Relaxed crystal structures

ScB2C (R-3m), relaxed in r2SCAN:
{"group": "R-3m", "cell": {"a": 6.438, "c": 9.975}, "sites": [["Sc", "3a", 0, 0, 0], ["Sc", "6c", 0, 0, 0.3043], ["B", "18g", 0.2711, 0, 0.5], ["C", "9d", 0.5, 0, 0.5]]}

AlB2C (R-3m), relaxed in r2SCAN:
{"group": "R-3m", "cell": {"a": 6.455, "c": 8.778}, "sites": [["Al", "3a", 0, 0, 0], ["Al", "6c", 0, 0, 0.3032], ["B", "18g", 0.2619, 0, 0.5], ["C", "9d", 0.5, 0, 0.5]]}

ReB2C (C2/m), relaxed in r2SCAN:
{"group": "C2/m", "cell": {"a": 6.492, "b": 6.465, "c": 5.286, "beta": 99.78}, "sites": [["Re", "2a", 0, 0, 0], ["Re", "4i", 0.325, 0, 0.6108], ["B", "4h", 0, 0.2379, 0.5], ["B", "8j", 0.1307, 0.3653, 0.7744], ["C", "2c", 0, 0, 0.5], ["C", "4e", 0.25, 0.25, 0]]}

AlB2C (C2/m), no spin, relaxed in r2SCAN:
{"group": "C2/m", "cell": {"a": 6.642, "b": 6.455, "c": 4.994, "beta": 98.01}, "sites": [["Al", "2a", 0, 0, 0], ["Al", "4i", 0.3001, 0, 0.6885], ["B", "4h", 0, 0.2386, 0.5], ["B", "8j", 0.1318, 0.369, 0.7632], ["C", "2c", 0, 0, 0.5], ["C", "4e", 0.25, 0.25, 0]]}

BeB2C (R-3m), relaxed in r2SCAN:
{"group": "R-3m", "cell": {"a": 6.37, "c": 8.185}, "sites": [["Be", "3a", 0, 0, 0], ["Be", "6c", 0, 0, 0.2859], ["B", "18g", 0.2656, 0, 0.5], ["C", "9d", 0.5, 0, 0.5]]}

AlBC2 (R-3m), relaxed in r2SCAN:
{"group": "R-3m", "cell": {"a": 6.14, "c": 9.713}, "sites": [["Al", "3a", 0, 0, 0], ["Al", "6c", 0, 0, 0.3001], ["C", "18g", 0.2413, 0, 0.5], ["B", "9d", 0.5, 0, 0.5]]}

LuB2C (R-3m), relaxed in r2SCAN:
{"group": "R-3m", "cell": {"a": 6.535, "c": 10.391}, "sites": [["Lu", "3a", 0, 0, 0], ["Lu", "6c", 0, 0, 0.3079], ["B", "18g", 0.2729, 0, 0.5], ["C", "9d", 0.5, 0, 0.5]]}

MoB2C (R-3m), relaxed in r2SCAN:
{"group": "R-3m", "cell": {"a": 6.493, "c": 8.942}, "sites": [["Mo", "3a", 0, 0, 0], ["Mo", "6c", 0, 0, 0.3376], ["B", "18g", 0.2701, 0, 0.5], ["C", "9d", 0.5, 0, 0.5]]}
